Relaxed crystal structures

TaPt4Zn3 (P4/mmm), relaxed in r2SCAN:
{"group": "P4/mmm", "cell": {"a": 2.847, "c": 14.476}, "sites": [["Ta", "1a", 0, 0, 0], ["Pt", "2h", 0.5, 0.5, 0.1348], ["Pt", "2h", 0.5, 0.5, 0.3791], ["Zn", "1b", 0, 0, 0.5], ["Zn", "2g", 0, 0, 0.26]]}

Pt4Zn3Al (P4/mmm), relaxed in r2SCAN:
{"group": "P4/mmm", "cell": {"a": 2.844, "c": 14.058}, "sites": [["Al", "1a", 0, 0, 0], ["Pt", "2h", 0.5, 0.5, 0.1192], ["Pt", "2h", 0.5, 0.5, 0.3751], ["Zn", "1b", 0, 0, 0.5], ["Zn", "2g", 0, 0, 0.2519]]}

ScPt4Zn3 (P4/mmm), relaxed in r2SCAN:
{"group": "P4/mmm", "cell": {"a": 2.942, "c": 13.751}, "sites": [["Sc", "1a", 0, 0, 0], ["Pt", "2h", 0.5, 0.5, 0.1382], ["Pt", "2h", 0.5, 0.5, 0.3799], ["Zn", "1b", 0, 0, 0.5], ["Zn", "2g", 0, 0, 0.2609]]}

Pt15Zn13Al4 (P4mm), relaxed in r2SCAN:
{"group": "P4mm", "cell": {"a": 5.699, "c": 14.031}, "sites": [["Al", "4d", 0.2514, 0.2514, 0], ["Zn", "1a", 0, 0, 0.1368], ["Pt", "1b", 0.5, 0.5, 0.1205], ["Pt", "2c", 0.5, 0, 0.1177], ["Zn", "4d", 0.2568, 0.2568, 0.255], ["Pt", "1a", 0, 0, 0.371], ["Pt", "1b", 0.5, 0.5, 0.3814], ["Pt", "2c", 0.5, 0, 0.378], ["Zn", "4d", 0.2472, 0.2472, 0.502], ["Pt", "1a", 0, 0, 0.6275], ["Pt", "1b", 0.5, 0.5, 0.626], ["Pt", "2c", 0.5, 0, 0.6264], ["Zn", "4d", 0.2496, 0.2496, 0.7494], ["Pt", "1a", 0, 0, 0.8883], ["Pt", "1b", 0.5, 0.5, 0.8813], ["Pt", "2c", 0.5, 0, 0.8793]]}

Pt4Zn11Al (I4/mmm), relaxed in PBEsol:
{"group": "I4/mmm", "cell": {"a": 7.572, "c": 7.731}, "sites": [["Al", "2a", 0, 0, 0], ["Zn", "2b", 0, 0, 0.5], ["Zn", "4c", 0, 0.5, 0], ["Pt", "8h", 0.2437, 0.2437, 0], ["Zn", "16n", 0, 0.2509, 0.2559]]}

ScPt4Zn11 (P4/mmm), relaxed in PBEsol:
{"group": "P4/mmm", "cell": {"a": 5.38, "c": 7.823}, "sites": [["Sc", "1a", 0, 0, 0], ["Zn", "1c", 0.5, 0.5, 0], ["Pt", "2f", 0, 0.5, 0], ["Pt", "1b", 0, 0, 0.5], ["Pt", "1d", 0.5, 0.5, 0.5], ["Zn", "2e", 0, 0.5, 0.5], ["Zn", "8r", 0.2539, 0.2539, 0.256]]}

MgPtZn2 (I4/mmm), relaxed in PBEsol:
{"group": "I4/mmm", "cell": {"a": 3.83, "c": 7.917}, "sites": [["Pt", "2a", 0, 0, 0], ["Mg", "2b", 0, 0, 0.5], ["Zn", "4d", 0, 0.5, 0.25]]}

MgPtZn (Imma), relaxed in PBEsol:
{"group": "Imma", "cell": {"a": 4.956, "b": 5.484, "c": 7.031}, "sites": [["Pt", "4a", 0, 0, 0], ["Zn", "4d", 0.25, 0.25, 0.75], ["Mg", "4e", 0, 0.25, 0.366]]}

Pt4Zn11Al (P4/mmm), relaxed in r2SCAN:
{"group": "P4/mmm", "cell": {"a": 5.299, "c": 7.952}, "sites": [["Al", "1a", 0, 0, 0], ["Zn", "1c", 0.5, 0.5, 0], ["Pt", "2f", 0, 0.5, 0], ["Pt", "1b", 0, 0, 0.5], ["Pt", "1d", 0.5, 0.5, 0.5], ["Zn", "2e", 0, 0.5, 0.5], ["Zn", "8r", 0.2503, 0.2503, 0.2517]]}

MgPt4Zn11 (P4/mmm), relaxed in r2SCAN:
{"group": "P4/mmm", "cell": {"a": 5.32, "c": 7.977}, "sites": [["Mg", "1a", 0, 0, 0], ["Zn", "1c", 0.5, 0.5, 0], ["Pt", "2f", 0, 0.5, 0], ["Pt", "1b", 0, 0, 0.5], ["Pt", "1d", 0.5, 0.5, 0.5], ["Zn", "2e", 0, 0.5, 0.5], ["Zn", "8r", 0.2518, 0.2518, 0.2522]]}

CaPt8Zn23 (P4/mmm), relaxed in PBEsol:
{"group": "P4/mmm", "cell": {"a": 7.544, "c": 7.93}, "sites": [["Ca", "1a", 0, 0, 0], ["Zn", "1c", 0.5, 0.5, 0], ["Zn", "2f", 0, 0.5, 0], ["Pt", "4j", 0.261, 0.261, 0], ["Pt", "1b", 0, 0, 0.5], ["Pt", "1d", 0.5, 0.5, 0.5], ["Pt", "2e", 0, 0.5, 0.5], ["Zn", "4k", 0.2512, 0.2512, 0.5], ["Zn", "8s", 0.2585, 0, 0.2565], ["Zn", "8t", 0.2513, 0.5, 0.252]]}

Pt2Zn5Al (P4/mmm), relaxed in r2SCAN:
{"group": "P4/mmm", "cell": {"a": 3.759, "c": 7.921}, "sites": [["Al", "1a", 0, 0, 0], ["Pt", "1c", 0.5, 0.5, 0], ["Pt", "1b", 0, 0, 0.5], ["Zn", "1d", 0.5, 0.5, 0.5], ["Zn", "4i", 0, 0.5, 0.253]]}

Pt4Zn11Al (P-42m), relaxed in r2SCAN:
{"group": "P-42m", "cell": {"a": 5.335, "c": 7.861}, "sites": [["Al", "1a", 0, 0, 0], ["Zn", "1b", 0.5, 0.5, 0.5], ["Zn", "1c", 0, 0, 0.5], ["Zn", "1d", 0.5, 0.5, 0], ["Zn", "2e", 0.5, 0, 0], ["Zn", "2f", 0.5, 0, 0.5], ["Pt", "4n", 0.24, 0.24, 0.2427], ["Zn", "4n", 0.2599, 0.2599, 0.7439]]}

Pt4Zn11Al (C2/m), relaxed in r2SCAN:
{"group": "C2/m", "cell": {"a": 10.596, "b": 10.599, "c": 4.781, "beta": 123.7}, "sites": [["Al", "2a", 0, 0, 0], ["Zn", "2b", 0, 0.5, 0], ["Zn", "4e", 0.25, 0.25, 0], ["Pt", "4i", 0.2471, 0, 0.0061], ["Pt", "4g", 0, 0.2456, 0], ["Zn", "4h", 0, 0.1255, 0.5], ["Zn", "4h", 0, 0.3753, 0.5], ["Zn", "8j", 0.2528, 0.1251, 0.5099]]}
